Relaxed surfaces of Ir (C2/m)

Miller indices refer to the conventional cell with roughly a = 14.1 Å, b = 2.7 Å, c = 37.5 Å, beta = 92.6°. A slab's termination, or an adsorbate's site, needn't be the most stable one. Unless it was free, the lattice is the bulk crystal's, which may come from another functional.

A (11-3) slab (Ir196), relaxed in r2SCAN with the first 74 atoms held:
196
Lattice="7.1765 0 0 -3.1972 38.2646 0 0 0 24.6607" pbc="T T F"
Ir -0.061 16.756 10.39
Ir 0.488 3.15 10.463
Ir 5.579 14.519 10.546
Ir -2.111 28.116 10.482
Ir 6.152 1.067 10.592
Ir 3.528 25.879 10.638
Ir 4.042 12.283 10.702
Ir 1.443 37.248 10.721
Ir 1.991 23.643 10.794
Ir 2.499 10.047 10.856
Ir 0.453 21.406 10.949
Ir -0.07 34.979 10.889
Ir 0.967 7.795 11.016
Ir -1.598 32.745 11.045
Ir -1.085 19.17 11.105
Ir 6.604 5.559 11.171
Ir 4.038 30.534 11.195
Ir 5.024 3.326 11.318
Ir 4.553 16.932 11.26
Ir 3.015 14.694 11.416
Ir 2.505 28.296 11.352
Ir 0.966 26.052 11.509
Ir 1.478 12.463 11.57
Ir -1.056 37.354 11.618
Ir -0.061 10.228 11.726
Ir -0.573 23.82 11.663
Ir 5.066 21.586 11.818
Ir -2.623 35.16 11.759
Ir 5.581 7.966 11.887
Ir 3.014 32.966 11.906
Ir 4.042 5.772 12.033
Ir 3.529 19.346 11.974
Ir 1.992 17.112 12.13
Ir 1.48 30.705 12.067
Ir 2.475 3.578 12.175
Ir -0.059 28.469 12.222
Ir 0.453 14.88 12.284
Ir 6.09 12.636 12.441
Ir -1.596 26.238 12.377
Ir 4.042 24 12.532
Ir 3.571 37.606 12.475
Ir 4.557 10.398 12.597
Ir 1.991 35.373 12.622
Ir 3.017 8.187 12.747
Ir 2.503 21.762 12.688
Ir 0.965 19.526 12.843
Ir 0.452 33.137 12.777
Ir 1.488 5.953 12.904
Ir -1.08 30.885 12.937
Ir -0.573 17.289 12.999
Ir -0.024 3.684 13.071
Ir 4.553 28.649 13.091
Ir 5.64 1.6 13.2
Ir 5.067 15.053 13.155
Ir 3.016 26.413 13.246
Ir 3.53 12.816 13.31
Ir 0.93 37.782 13.33
Ir 1.479 24.176 13.402
Ir 1.987 10.581 13.464
Ir -0.582 35.512 13.497
Ir 0.455 8.329 13.624
Ir -0.059 21.94 13.558
Ir -1.597 19.703 13.713
Ir -2.11 33.278 13.654
Ir 6.092 6.093 13.779
Ir 3.526 31.067 13.804
Ir 4.512 3.86 13.926
Ir 4.041 17.465 13.869
Ir 2.502 15.228 14.024
Ir 1.993 28.829 13.96
Ir 0.454 26.586 14.117
Ir 0.966 12.997 14.179
Ir -1.568 37.887 14.226
Ir -1.085 24.354 14.271
Ir -0.673 25.151 7.324
Ir -0.155 11.57 7.385
Ir -2.715 36.508 7.443
Ir 5.539 9.395 7.522
Ir 5.02 22.974 7.461
Ir 3.501 20.739 7.605
Ir 2.95 34.322 7.572
Ir 4.015 7.186 7.661
Ir 1.454 32.104 7.698
Ir 2.502 4.948 7.808
Ir 1.952 18.49 7.758
Ir -0.089 29.837 7.847
Ir 0.424 16.261 7.901
Ir 0.976 2.694 8.026
Ir -1.07 13.971 8.018
Ir -1.581 27.561 7.953
Ir 4.035 25.34 8.088
Ir 6.857 0.574 8.15
Ir 4.547 11.756 8.15
Ir 2.524 23.09 8.23
Ir 1.993 36.687 8.222
Ir 3.046 9.532 8.292
Ir 0.456 34.438 8.321
Ir 1.003 20.857 8.385
Ir 1.509 7.267 8.456
Ir -0.544 18.612 8.531
Ir -1.046 32.187 8.468
Ir -0.005 5.038 8.598
Ir 4.592 29.945 8.625
Ir 5.105 16.357 8.684
Ir 5.618 2.857 8.797
Ir 3.57 14.125 8.841
Ir 1.493 25.488 8.847
Ir 3.06 27.714 8.775
Ir 2.006 11.91 8.902
Ir 0.512 9.656 9.046
Ir -0.011 23.232 8.979
Ir -0.546 36.757 9.011
Ir -1.548 21.002 9.128
Ir -2.065 34.564 9.059
Ir 6.138 7.417 9.188
Ir 3.573 32.374 9.228
Ir 4.622 5.235 9.315
Ir 4.086 18.784 9.273
Ir 2.558 16.546 9.429
Ir 2.042 30.136 9.357
Ir 3.075 3.09 9.523
Ir 0.519 27.922 9.522
Ir 1.032 14.338 9.582
Ir -1.059 25.711 9.796
Ir -0.547 12.116 9.855
Ir -3.079 37.065 9.922
Ir 5.082 9.857 10.04
Ir 4.562 23.457 9.967
Ir 3.03 21.218 10.114
Ir 2.505 34.809 10.072
Ir 3.542 7.659 10.167
Ir 0.978 32.584 10.216
Ir 2.012 5.426 10.33
Ir 1.489 18.984 10.266
Ir -0.559 30.341 10.354
Ir -0.581 10.762 14.307
Ir 4.022 35.69 14.33
Ir 4.542 22.127 14.396
Ir 5.06 8.515 14.451
Ir 3.002 19.89 14.549
Ir 2.483 33.498 14.476
Ir 3.515 6.326 14.594
Ir 0.962 31.239 14.63
Ir 1.954 4.092 14.724
Ir 1.471 17.654 14.695
Ir -0.599 28.984 14.805
Ir -0.086 15.404 14.868
Ir 5.513 13.186 15.145
Ir -2.174 26.777 15.084
Ir 2.97 38.102 15.092
Ir 3.476 24.567 15.23
Ir 3.991 10.968 15.31
Ir 1.416 35.91 15.326
Ir 2.464 8.763 15.441
Ir 1.947 22.321 15.389
Ir 0.404 20.11 15.535
Ir -0.111 33.689 15.467
Ir 4.954 2.109 15.635
Ir 0.921 6.537 15.588
Ir -1.648 31.445 15.612
Ir -1.134 17.881 15.683
Ir 4.025 29.206 15.748
Ir 6.625 4.264 15.771
Ir 4.538 15.618 15.815
Ir 2.463 26.983 15.824
Ir 3.582 0.048 15.855
Ir 2.974 13.396 15.887
Ir 1.437 11.169 16.038
Ir 0.927 24.749 15.979
Ir -0.601 22.498 16.13
Ir -1.139 36.016 16.069
Ir -0.083 8.911 16.178
Ir -2.662 33.806 16.218
Ir 5.56 6.625 16.342
Ir 5.029 20.254 16.277
Ir 4.066 4.431 16.409
Ir 3.508 18.019 16.431
Ir 2.99 31.608 16.367
Ir 1.485 29.354 16.513
Ir 1.997 15.767 16.575
Ir -0.071 27.135 16.647
Ir 1.06 0.036 16.654
Ir 0.44 13.554 16.707
Ir 6.126 11.265 16.814
Ir -1.569 24.85 16.761
Ir 3.545 36.168 16.847
Ir 4.079 22.623 16.904
Ir 4.603 9.004 16.956
Ir 2.009 33.966 16.982
Ir 3.084 6.812 17.107
Ir 2.532 20.371 17.057
Ir 0.498 31.715 17.137
Ir 1.611 4.668 17.179
Ir 1.013 18.136 17.201
Ir -0.472 15.965 17.338
Ir -0.984 29.541 17.277

A (11-1) slab (Ir196), relaxed in r2SCAN with the first 74 atoms held:
196
Lattice="7.1765 0 0 -2.173 37.5617 0 0 0 24.8462" pbc="T T F"
Ir 0.451 22.384 10.444
Ir 4.554 11.258 10.547
Ir -2.069 35.757 10.506
Ir 1.99 24.616 10.601
Ir 6.091 13.494 10.703
Ir 2.987 2.433 10.796
Ir 3.53 26.859 10.757
Ir 0.452 15.731 10.86
Ir 5.062 29.097 10.913
Ir 4.554 4.625 10.961
Ir 1.99 17.967 11.016
Ir 6.093 6.818 11.121
Ir -0.574 31.308 11.072
Ir 3.528 20.203 11.173
Ir 0.954 33.542 11.227
Ir 0.451 9.08 11.275
Ir 5.066 22.442 11.33
Ir 1.99 11.316 11.432
Ir 2.467 35.813 11.376
Ir 6.152 0.332 11.538
Ir -0.572 24.679 11.486
Ir 3.527 13.547 11.589
Ir 0.965 26.91 11.643
Ir 0.488 2.413 11.699
Ir 5.066 15.784 11.746
Ir 2.001 4.684 11.849
Ir 2.504 29.146 11.8
Ir -0.573 18.022 11.902
Ir 3.529 6.918 12.004
Ir 4.038 31.407 11.954
Ir 0.965 20.259 12.059
Ir -1.599 33.601 12.114
Ir 5.069 9.129 12.162
Ir 2.503 22.495 12.216
Ir -0.575 11.367 12.318
Ir -0.032 35.793 12.279
Ir 4.04 24.732 12.372
Ir 0.965 13.61 12.474
Ir 5.578 26.968 12.528
Ir 5.024 2.469 12.57
Ir 2.504 15.842 12.631
Ir 6.604 4.701 12.735
Ir -0.056 29.203 12.686
Ir 4.041 18.076 12.788
Ir 1.476 31.456 12.841
Ir 0.967 6.936 12.892
Ir 5.578 20.316 12.944
Ir 2.499 9.189 13.046
Ir 3.016 33.691 12.998
Ir -0.061 22.55 13.101
Ir 4.042 11.424 13.204
Ir 4.596 35.923 13.163
Ir 1.478 24.782 13.258
Ir 5.579 13.66 13.36
Ir 3.017 27.025 13.415
Ir 2.475 2.599 13.453
Ir -0.061 15.897 13.517
Ir 4.042 4.791 13.618
Ir 4.55 29.263 13.57
Ir 1.478 18.133 13.674
Ir -1.086 31.474 13.729
Ir 5.581 6.985 13.778
Ir 3.016 20.369 13.83
Ir -0.061 9.246 13.932
Ir 0.442 33.708 13.884
Ir 4.554 22.608 13.987
Ir 1.955 35.979 14.033
Ir 1.478 11.482 14.089
Ir -1.084 24.845 14.144
Ir 5.64 0.498 14.195
Ir 3.015 13.713 14.246
Ir 0.453 27.076 14.3
Ir -0.024 2.579 14.356
Ir 4.553 15.95 14.403
Ir 1.996 13.363 7.326
Ir -0.57 26.71 7.382
Ir 6.116 2.269 7.469
Ir 3.497 15.536 7.468
Ir 0.93 28.877 7.516
Ir 0.46 4.425 7.593
Ir 5.031 17.755 7.612
Ir 1.958 6.648 7.713
Ir 2.469 31.128 7.67
Ir -0.598 20.007 7.767
Ir 3.973 33.348 7.848
Ir 3.504 8.911 7.87
Ir 0.932 22.24 7.916
Ir 5.058 11.096 7.997
Ir 2.488 24.437 8.05
Ir -1.694 35.523 7.994
Ir -0.518 13.305 8.113
Ir 0.994 15.553 8.249
Ir 4.094 26.661 8.167
Ir 3.62 2.345 8.285
Ir 5.139 4.481 8.347
Ir -1.572 28.903 8.301
Ir 2.54 17.788 8.409
Ir 6.652 6.667 8.514
Ir -0.025 31.129 8.455
Ir 4.077 20.004 8.556
Ir 1.474 33.344 8.606
Ir 1.01 8.91 8.663
Ir 2.516 11.162 8.727
Ir 5.605 22.25 8.713
Ir 4.122 13.37 8.842
Ir -0.05 24.512 8.783
Ir 3.01 35.595 8.818
Ir 1.56 26.721 8.896
Ir 6.873 0.199 8.955
Ir 1.111 2.231 8.978
Ir 5.64 15.602 9.01
Ir 2.586 4.555 9.124
Ir -0.007 17.833 9.144
Ir 3.071 28.955 9.051
Ir 4.105 6.754 9.24
Ir 4.597 31.183 9.211
Ir 1.528 20.071 9.311
Ir 5.636 8.947 9.416
Ir -1.048 33.399 9.358
Ir 3.062 22.293 9.468
Ir -0.029 11.162 9.573
Ir 4.579 24.513 9.626
Ir 0.482 35.562 9.614
Ir 1.479 13.411 9.844
Ir -1.086 26.76 9.899
Ir 5.538 2.275 9.974
Ir 3.031 15.655 10.017
Ir -0.034 4.54 10.136
Ir 0.469 29.011 10.064
Ir 4.569 17.884 10.161
Ir 2.005 31.251 10.228
Ir 1.503 6.772 10.265
Ir -1.074 20.137 10.315
Ir 3.018 9.032 10.417
Ir 3.526 33.493 10.388
Ir 1.989 29.307 14.424
Ir 1.469 4.887 14.475
Ir 6.08 18.204 14.53
Ir 2.996 7.115 14.63
Ir 3.512 31.581 14.577
Ir 0.437 20.451 14.686
Ir 5.045 33.78 14.73
Ir 4.544 9.315 14.779
Ir 1.975 22.681 14.831
Ir -0.543 35.975 14.867
Ir 6.087 11.573 14.952
Ir 3.527 24.933 15.006
Ir 4.509 2.702 15.241
Ir 0.427 13.831 15.22
Ir 5.037 27.181 15.274
Ir 1.945 16.044 15.38
Ir -0.622 29.381 15.426
Ir 6.041 4.912 15.512
Ir 3.478 18.265 15.536
Ir 0.397 7.152 15.643
Ir 0.914 31.617 15.595
Ir 5.014 20.51 15.704
Ir 2.434 33.849 15.737
Ir 1.934 9.391 15.781
Ir -0.635 22.739 15.838
Ir 3.966 36.048 15.826
Ir 1.964 2.809 16.031
Ir 3.444 11.614 15.958
Ir 0.882 24.965 16.005
Ir 5.054 13.825 16.06
Ir -0.6 16.09 16.135
Ir 2.492 27.184 16.122
Ir 3.502 4.995 16.233
Ir 4.001 29.445 16.183
Ir 0.929 18.333 16.29
Ir -1.628 31.654 16.344
Ir 5.025 7.179 16.385
Ir 2.466 20.55 16.438
Ir 6.582 9.445 16.544
Ir -0.116 33.864 16.488
Ir 5.107 0.673 16.64
Ir 4.01 22.789 16.597
Ir 1.387 36.181 16.581
Ir 0.91 11.681 16.68
Ir 5.524 25.033 16.732
Ir 6.648 2.745 16.832
Ir 2.516 13.895 16.796
Ir 4.075 16.1 16.931
Ir -0.05 27.247 16.851
Ir 1.027 5 17.026
Ir 1.507 29.445 16.974
Ir 5.604 18.334 17.08
Ir 3.04 31.701 17.124
Ir 2.536 7.24 17.186
Ir -0.024 20.582 17.235
Ir 4.075 9.445 17.327
Ir 4.566 33.893 17.281
Ir 1.51 22.802 17.38
Ir -1.117 36.054 17.352
Ir 5.571 11.625 17.469
Ir 3.007 24.981 17.52

A (112) slab (Ir196), relaxed in r2SCAN:
196
Lattice="7.1765 0 0 -0.6366 37.911 0 0 0 26.5828" pbc="T T F"
Ir 1.998 11.886 7.394
Ir 5.131 9.574 7.654
Ir 0.451 16.296 7.736
Ir 3.517 13.973 7.946
Ir 4.042 5.093 8.158
Ir 6.675 11.671 8.155
Ir 1.947 18.396 8.316
Ir -0.028 2.731 8.442
Ir 2.556 9.5 8.442
Ir 5.115 16.094 8.501
Ir 5.528 7.2 8.644
Ir -0.055 31.914 8.611
Ir 0.956 13.88 8.653
Ir 4.121 11.609 8.833
Ir 1.547 4.826 8.923
Ir 3.473 20.546 8.908
Ir 5.442 36.329 9.012
Ir 0.01 9.261 9.139
Ir 6.629 18.253 9.092
Ir 1.468 33.979 9.137
Ir 4.594 2.686 9.199
Ir 2.585 16.015 9.236
Ir 1.976 25.05 9.312
Ir 2.97 7.059 9.366
Ir 4.627 31.734 9.383
Ir 0.369 0.399 9.531
Ir 5.609 13.701 9.511
Ir 5.035 22.684 9.484
Ir 6.169 4.807 9.596
Ir 0.417 29.528 9.625
Ir 0.984 20.411 9.698
Ir 3.046 35.996 9.734
Ir 2.1 2.374 9.821
Ir 4.09 18.15 9.844
Ir 1.484 11.439 9.876
Ir 3.485 27.139 9.859
Ir 6.082 33.931 9.872
Ir 4.543 9.167 10.137
Ir 6.628 24.84 10.07
Ir 2.057 31.544 10.055
Ir 0.458 6.886 10.24
Ir -0.061 15.834 10.214
Ir 2.486 22.597 10.198
Ir 5.607 20.294 10.419
Ir 5.047 29.282 10.379
Ir 3.01 13.589 10.481
Ir 0.924 27.061 10.527
Ir 0.504 36.04 10.49
Ir 3.527 4.594 10.619
Ir 6.086 11.313 10.749
Ir 3.54 33.68 10.701
Ir 1.483 17.991 10.837
Ir 4.092 24.734 10.781
Ir 6.535 2.276 10.896
Ir 1.967 9.004 10.987
Ir -0.056 22.43 11.035
Ir 4.543 15.727 11.085
Ir 6.588 31.47 11.065
Ir 5.062 6.743 11.236
Ir 2.506 29.166 11.159
Ir 0.438 13.456 11.341
Ir 3.015 20.136 11.423
Ir 5.585 26.881 11.402
Ir 0.955 4.457 11.48
Ir 5.021 35.843 11.457
Ir 3.535 11.166 11.602
Ir 6.066 17.89 11.698
Ir 0.959 33.572 11.67
Ir 4.016 2.224 11.772
Ir 6.627 8.874 11.82
Ir 1.455 24.551 11.773
Ir 3.996 31.295 11.913
Ir 2.491 6.616 12.047
Ir 1.982 15.599 11.953
Ir 4.526 22.305 12.019
Ir -0.105 28.991 12.149
Ir -0.568 37.902 12.065
Ir 5.068 13.303 12.209
Ir 5.58 4.349 12.324
Ir 0.42 20.044 12.294
Ir 2.503 35.683 12.282
Ir 2.982 26.718 12.383
Ir 1.541 2.029 12.538
Ir 0.983 11.04 12.476
Ir 5.539 33.453 12.544
Ir 3.524 17.734 12.573
Ir 6.06 24.448 12.648
Ir 4.052 8.761 12.727
Ir 1.472 31.117 12.744
Ir 6.613 15.473 12.829
Ir -0.058 6.462 12.941
Ir 1.958 22.175 12.9
Ir 4.53 28.858 12.984
Ir 2.519 13.199 13.084
Ir -0.033 35.609 13.128
Ir 3.035 4.243 13.2
Ir 5.053 19.896 13.156
Ir 0.41 26.612 13.235
Ir 5.617 10.902 13.348
Ir 0.974 17.619 13.426
Ir 2.993 33.271 13.383
Ir 6.061 1.905 13.455
Ir 3.509 24.316 13.499
Ir 1.497 8.657 13.599
Ir 6.086 31.052 13.642
Ir 4.07 15.34 13.683
Ir 4.555 6.398 13.839
Ir 6.591 22.042 13.754
Ir -0.032 13.066 13.935
Ir 1.975 28.754 13.855
Ir 0.489 4.062 14.039
Ir 2.504 19.78 14.009
Ir 4.487 35.486 14.045
Ir 5.044 26.475 14.107
Ir 3.046 10.797 14.2
Ir 3.525 1.832 14.301
Ir 5.608 17.47 14.289
Ir 0.448 33.165 14.259
Ir 6.133 8.524 14.434
Ir 0.96 24.211 14.374
Ir 3.537 30.899 14.535
Ir 5.959 37.524 14.518
Ir 1.502 15.21 14.564
Ir 4.046 21.915 14.629
Ir 2.032 6.219 14.67
Ir 4.573 12.963 14.809
Ir 6.577 28.641 14.763
Ir 2.012 35.291 14.811
Ir 5.069 3.943 14.913
Ir -0.038 19.624 14.885
Ir 2.493 26.349 14.981
Ir 1.006 1.671 15.126
Ir 5.073 33.058 15.103
Ir 0.443 10.633 15.181
Ir 3.013 17.379 15.16
Ir 5.59 24.058 15.242
Ir 0.965 30.772 15.347
Ir 3.522 8.349 15.423
Ir 6.616 6.044 15.517
Ir 6.084 15.085 15.548
Ir 1.485 21.788 15.498
Ir 4.06 28.51 15.595
Ir 4.545 19.524 15.746
Ir -0.507 35.239 15.687
Ir 1.936 12.781 15.802
Ir -0.058 26.202 15.834
Ir 2.488 3.834 15.881
Ir 2.501 32.921 15.964
Ir 5.523 1.475 16.093
Ir 5.103 10.454 16.055
Ir 3.018 23.925 16.102
Ir 0.981 8.232 16.203
Ir 0.421 17.22 16.164
Ir 5.57 30.628 16.342
Ir 3.542 14.918 16.385
Ir 6.089 21.68 16.369
Ir 1.485 28.348 16.446
Ir 3.971 5.971 16.528
Ir 6.576 12.675 16.513
Ir -0.054 3.583 16.71
Ir 2.542 10.376 16.723
Ir 1.938 19.364 16.739
Ir 4.543 26.076 16.707
Ir 2.981 1.518 16.848
Ir 3.928 35.141 16.762
Ir 5.044 17.104 16.885
Ir 5.61 7.986 16.958
Ir -0.141 32.708 16.987
Ir 0.992 14.83 17.098
Ir 0.419 23.814 17.072
Ir 5.659 37.116 17.052
Ir 1.401 5.781 17.2
Ir 3.058 30.456 17.216
Ir 4.051 12.465 17.271
Ir 3.443 21.5 17.346
Ir 4.56 3.536 17.445
Ir 6.018 28.254 17.444
Ir 1.434 34.828 17.384
Ir 6.575 19.262 17.491
Ir 0.585 1.185 17.571
Ir 2.554 16.969 17.675
Ir 1.907 25.905 17.75
Ir 4.48 32.689 17.66
Ir 5.072 23.635 17.93
Ir 0.499 30.315 17.938
Ir 6.082 5.601 17.972
Ir 0.913 21.421 18.082
Ir 3.472 28.015 18.141
Ir 6.056 34.783 18.141
Ir 4.081 19.119 18.267
Ir 6.529 25.843 18.428
Ir 1.985 32.422 18.425
Ir 2.511 23.542 18.637
Ir 5.576 21.219 18.846
Ir 0.897 27.94 18.929
Ir 4.029 25.628 19.189
